Relaxed surfaces of Li4CoNi2CuSn4 (P21/m)

Miller indices refer to the conventional cell with roughly a = 9.4 Å, b = 4.4 Å, c = 9.7 Å, beta = 110.7°. A slab's termination, or an adsorbate's site, needn't be the most stable one. Unless it was free, the lattice is the bulk crystal's, which may come from another functional.

A (10-2) slab (4 Co, 4 Cu, 16 Li, 8 Ni and 16 Sn atoms), relaxed in RPBE with the first 18 atoms held:
48
Lattice="4.4494 0 0 0 18.0422 0 0 0 23.797" pbc="T T F"
Sn 3.337 10.468 9.887
Sn 1.112 13.93 10.149
Li 3.337 0.015 10.372
Cu 1.112 16.647 10.469
Li 1.112 3.721 10.755
Li 3.337 7.714 11.161
Cu 3.337 12.831 11.447
Li 1.112 11.42 11.544
Sn 3.337 15.547 11.768
Sn 1.112 0.967 12.029
Co 3.337 2.333 12.057
Sn 3.337 4.938 12.13
Ni 1.112 6.253 12.532
Sn 1.112 8.883 12.607
Ni 3.337 10.322 12.566
Li 1.112 13.892 13
Li 1.112 3.449 13.41
Li 3.337 17.813 13.396
Sn 1.112 9.568 6.7
Sn 3.337 13.033 7.145
Co 3.337 10.487 7.438
Ni 1.112 14.43 7.678
Sn 1.112 17.127 7.676
Ni 3.337 0.338 8.023
Li 1.112 4.014 8.057
Li 3.337 7.85 8.149
Li 1.112 11.767 8.391
Li 3.337 15.628 8.693
Sn 3.337 2.602 9.309
Co 1.112 9.184 9.298
Ni 1.112 1.135 9.358
Ni 3.337 5.204 9.512
Sn 1.112 6.56 9.617
Li 3.337 7.483 13.867
Ni 1.112 11.016 14.123
Sn 3.337 12.433 14.211
Ni 3.337 15.073 14.3
Co 1.112 0.901 14.567
Sn 1.112 16.363 14.717
Sn 3.337 2.217 14.862
Sn 1.112 5.957 15.097
Cu 1.112 8.609 15.384
Li 3.337 9.98 15.416
Li 1.112 13.617 15.647
Cu 3.337 4.759 15.759
Li 3.337 17.626 16.02
Li 1.112 3.186 16.331
Sn 3.337 7.366 16.846

A (10-2) slab (4 Co, 4 Cu, 16 Li, 8 Ni and 16 Sn atoms), relaxed in RPBE with the first 31 atoms held:
48
Lattice="4.4494 0 0 0 18.0422 0 0 0 23.797" pbc="T T F"
Sn 1.112 9.568 5.45
Sn 3.337 13.033 5.895
Co 3.337 10.487 6.188
Ni 1.112 14.43 6.428
Sn 1.112 17.127 6.426
Ni 3.337 0.338 6.773
Li 1.112 4.014 6.807
Li 3.337 7.85 6.899
Li 1.112 11.767 7.141
Li 3.337 15.628 7.443
Co 1.112 9.184 8.048
Ni 1.112 1.135 8.108
Sn 3.337 2.602 8.059
Ni 3.337 5.204 8.262
Sn 1.112 6.56 8.367
Sn 3.337 10.468 8.637
Sn 1.112 13.93 8.899
Li 3.337 0.015 9.122
Cu 1.112 16.647 9.219
Li 1.112 3.721 9.505
Li 3.337 7.714 9.911
Cu 3.337 12.831 10.197
Li 1.112 11.42 10.294
Sn 3.337 15.547 10.518
Sn 1.112 0.967 10.779
Co 3.337 2.333 10.807
Sn 3.337 4.938 10.88
Ni 1.112 6.253 11.282
Ni 3.337 10.322 11.316
Sn 1.112 8.883 11.357
Li 1.112 13.892 11.75
Li 3.337 17.799 12.137
Li 1.112 3.557 12.285
Li 3.337 7.497 12.621
Ni 1.112 11.018 12.874
Sn 3.337 12.437 12.959
Ni 3.337 15.076 13.051
Co 1.112 0.908 13.314
Sn 1.112 16.367 13.468
Sn 3.337 2.214 13.614
Sn 1.112 5.997 13.867
Cu 1.112 8.641 14.14
Li 3.337 9.997 14.181
Li 1.112 13.619 14.398
Cu 3.337 4.768 14.485
Li 3.337 17.627 14.767
Li 1.112 3.189 15.108
Sn 3.337 7.382 15.61

A (10-2) slab (4 Co, 4 Cu, 16 Li, 8 Ni and 16 Sn atoms), relaxed in RPBE with the first 29 atoms held:
48
Lattice="4.4494 0 0 0 18.0422 0 0 0 23.797" pbc="T T F"
Sn 3.337 7.366 5.701
Li 1.112 3.186 6.216
Li 3.337 17.626 6.527
Cu 3.337 4.759 6.788
Li 1.112 13.617 6.9
Li 3.337 9.98 7.131
Cu 1.112 8.609 7.163
Sn 1.112 5.957 7.45
Sn 3.337 2.217 7.685
Sn 1.112 16.363 7.83
Co 1.112 0.901 7.98
Ni 3.337 15.073 8.247
Sn 3.337 12.433 8.336
Ni 1.112 11.016 8.424
Li 3.337 7.483 8.68
Li 1.112 3.449 9.137
Li 3.337 17.813 9.151
Li 1.112 13.892 9.547
Sn 1.112 8.883 9.94
Ni 1.112 6.253 10.015
Ni 3.337 10.322 9.981
Sn 3.337 4.938 10.418
Sn 1.112 0.967 10.518
Co 3.337 2.333 10.49
Sn 3.337 15.547 10.779
Li 1.112 11.42 11.003
Cu 3.337 12.831 11.1
Li 3.337 7.714 11.386
Li 1.112 3.721 11.792
Li 3.337 0.022 12.052
Cu 1.112 16.671 12.172
Sn 1.112 13.979 12.431
Sn 3.337 10.352 12.523
Sn 1.112 6.524 12.92
Ni 3.337 5.167 13.035
Ni 1.112 1.097 13.198
Sn 3.337 2.568 13.236
Co 1.112 9.139 13.219
Li 3.337 15.618 13.868
Li 1.112 11.734 14.037
Ni 3.337 0.265 14.448
Li 3.337 7.805 14.377
Li 1.112 3.983 14.487
Ni 1.112 14.39 14.91
Sn 1.112 17.104 14.934
Co 3.337 10.442 14.983
Sn 3.337 12.967 15.377
Sn 1.112 9.595 15.799

A (10-2) slab with H added as an adsorbate (8 Co, 8 Cu, 1 H, 32 Li, 16 Ni and 32 Sn atoms), relaxed in RPBE with the first 62 atoms held:
97
Lattice="8.8988 0 0 0 18.0422 0 0 0 23.797" pbc="T T F"
Sn 1.112 9.568 5.45
Sn 5.562 9.568 5.45
Sn 3.337 13.033 5.895
Sn 7.786 13.033 5.895
Co 3.337 10.487 6.188
Co 7.786 10.487 6.188
Ni 1.112 14.43 6.428
Ni 5.562 14.43 6.428
Sn 1.112 17.127 6.426
Sn 5.562 17.127 6.426
Ni 3.337 0.338 6.773
Ni 7.786 0.338 6.773
Li 1.112 4.014 6.807
Li 5.562 4.014 6.807
Li 3.337 7.85 6.899
Li 7.786 7.85 6.899
Li 1.112 11.767 7.141
Li 5.562 11.767 7.141
Li 3.337 15.628 7.443
Li 7.786 15.628 7.443
Co 1.112 9.184 8.048
Co 5.562 9.184 8.048
Ni 1.112 1.135 8.108
Ni 5.562 1.135 8.108
Sn 3.337 2.602 8.059
Sn 7.786 2.602 8.059
Ni 3.337 5.204 8.262
Ni 7.786 5.204 8.262
Sn 1.112 6.56 8.367
Sn 5.562 6.56 8.367
Sn 3.337 10.468 8.637
Sn 7.786 10.468 8.637
Sn 1.112 13.93 8.899
Sn 5.562 13.93 8.899
Li 3.337 0.015 9.122
Li 7.786 0.015 9.122
Cu 1.112 16.647 9.219
Cu 5.562 16.647 9.219
Li 1.112 3.721 9.505
Li 5.562 3.721 9.505
Li 3.337 7.714 9.911
Li 7.786 7.714 9.911
Cu 3.337 12.831 10.197
Cu 7.786 12.831 10.197
Li 1.112 11.42 10.294
Li 5.562 11.42 10.294
Sn 3.337 15.547 10.518
Sn 7.786 15.547 10.518
Sn 1.112 0.967 10.779
Sn 5.562 0.967 10.779
Co 3.337 2.333 10.807
Co 7.786 2.333 10.807
Sn 3.337 4.938 10.88
Sn 7.786 4.938 10.88
Ni 1.112 6.253 11.282
Ni 5.562 6.253 11.282
Ni 3.337 10.322 11.316
Ni 7.786 10.322 11.316
Sn 1.112 8.883 11.357
Sn 5.562 8.883 11.357
Li 1.112 13.892 11.75
Li 5.562 13.892 11.75
Li 3.337 17.793 12.134
Li 7.787 17.793 12.134
Li 1.112 3.565 12.291
Li 5.562 3.555 12.287
Li 3.338 7.5 12.626
Li 7.785 7.5 12.626
Ni 5.562 11.007 12.889
Sn 3.346 12.425 12.937
Sn 7.777 12.425 12.937
Ni 1.112 10.982 12.992
Ni 3.335 15.066 13.047
Ni 7.789 15.066 13.047
Co 1.112 0.9 13.317
Co 5.562 0.887 13.313
Sn 1.112 16.357 13.462
Sn 5.562 16.351 13.463
Sn 3.341 2.207 13.613
Sn 7.783 2.207 13.613
Sn 1.112 6.013 13.893
Sn 5.562 5.986 13.86
Cu 5.562 8.653 14.149
Li 3.291 10.006 14.231
Li 7.833 10.006 14.231
Cu 1.112 8.607 14.256
Li 1.112 13.597 14.389
Li 5.562 13.601 14.396
Cu 3.341 4.748 14.473
Cu 7.782 4.748 14.473
H 1.112 10.291 14.472
Li 3.34 17.617 14.769
Li 7.783 17.617 14.769
Li 1.112 3.195 15.103
Li 5.562 3.17 15.093
Sn 3.378 7.327 15.626
Sn 7.745 7.327 15.626

A (10-2) slab with H added as an adsorbate (8 Co, 8 Cu, 1 H, 32 Li, 16 Ni and 32 Sn atoms), relaxed in RPBE with the first 62 atoms held:
97
Lattice="8.8988 0 0 0 18.0422 0 0 0 23.797" pbc="T T F"
Sn 1.112 9.568 5.45
Sn 5.562 9.568 5.45
Sn 3.337 13.033 5.895
Sn 7.786 13.033 5.895
Co 3.337 10.487 6.188
Co 7.786 10.487 6.188
Ni 1.112 14.43 6.428
Ni 5.562 14.43 6.428
Sn 1.112 17.127 6.426
Sn 5.562 17.127 6.426
Ni 3.337 0.338 6.773
Ni 7.786 0.338 6.773
Li 1.112 4.014 6.807
Li 5.562 4.014 6.807
Li 3.337 7.85 6.899
Li 7.786 7.85 6.899
Li 1.112 11.767 7.141
Li 5.562 11.767 7.141
Li 3.337 15.628 7.443
Li 7.786 15.628 7.443
Co 1.112 9.184 8.048
Co 5.562 9.184 8.048
Ni 1.112 1.135 8.108
Ni 5.562 1.135 8.108
Sn 3.337 2.602 8.059
Sn 7.786 2.602 8.059
Ni 3.337 5.204 8.262
Ni 7.786 5.204 8.262
Sn 1.112 6.56 8.367
Sn 5.562 6.56 8.367
Sn 3.337 10.468 8.637
Sn 7.786 10.468 8.637
Sn 1.112 13.93 8.899
Sn 5.562 13.93 8.899
Li 3.337 0.015 9.122
Li 7.786 0.015 9.122
Cu 1.112 16.647 9.219
Cu 5.562 16.647 9.219
Li 1.112 3.721 9.505
Li 5.562 3.721 9.505
Li 3.337 7.714 9.911
Li 7.786 7.714 9.911
Cu 3.337 12.831 10.197
Cu 7.786 12.831 10.197
Li 1.112 11.42 10.294
Li 5.562 11.42 10.294
Sn 3.337 15.547 10.518
Sn 7.786 15.547 10.518
Sn 1.112 0.967 10.779
Sn 5.562 0.967 10.779
Co 3.337 2.333 10.807
Co 7.786 2.333 10.807
Sn 3.337 4.938 10.88
Sn 7.786 4.938 10.88
Ni 1.112 6.253 11.282
Ni 5.562 6.253 11.282
Ni 3.337 10.322 11.316
Ni 7.786 10.322 11.316
Sn 1.112 8.883 11.357
Sn 5.562 8.883 11.357
Li 1.112 13.892 11.75
Li 5.562 13.892 11.75
Li 3.344 17.799 12.14
Li 7.78 17.8 12.14
Li 1.109 3.583 12.246
Li 5.563 3.555 12.279
Li 3.337 7.492 12.616
Li 7.787 7.493 12.616
Ni 1.113 11.013 12.878
Ni 5.562 11.021 12.873
Sn 3.334 12.428 12.96
Sn 7.79 12.428 12.96
Ni 3.329 15.069 13.045
Ni 7.797 15.07 13.046
Co 1.113 0.896 13.329
Sn 5.563 16.321 13.399
Co 5.56 0.878 13.482
Sn 3.301 2.258 13.519
Sn 7.82 2.252 13.525
Sn 1.115 16.371 13.502
Sn 1.112 5.997 13.871
Sn 5.562 5.995 13.873
Cu 1.113 8.64 14.14
Cu 5.563 8.642 14.135
Li 3.338 9.993 14.182
Li 7.787 9.993 14.182
Li 1.113 13.612 14.399
Li 5.562 13.588 14.4
Cu 3.343 4.76 14.49
Cu 7.781 4.758 14.488
Li 3.432 17.701 14.776
Li 7.701 17.69 14.774
H 5.539 0.94 15.033
Li 5.56 3.019 15.089
Li 1.113 3.188 15.087
Sn 3.337 7.369 15.611
Sn 7.787 7.369 15.611
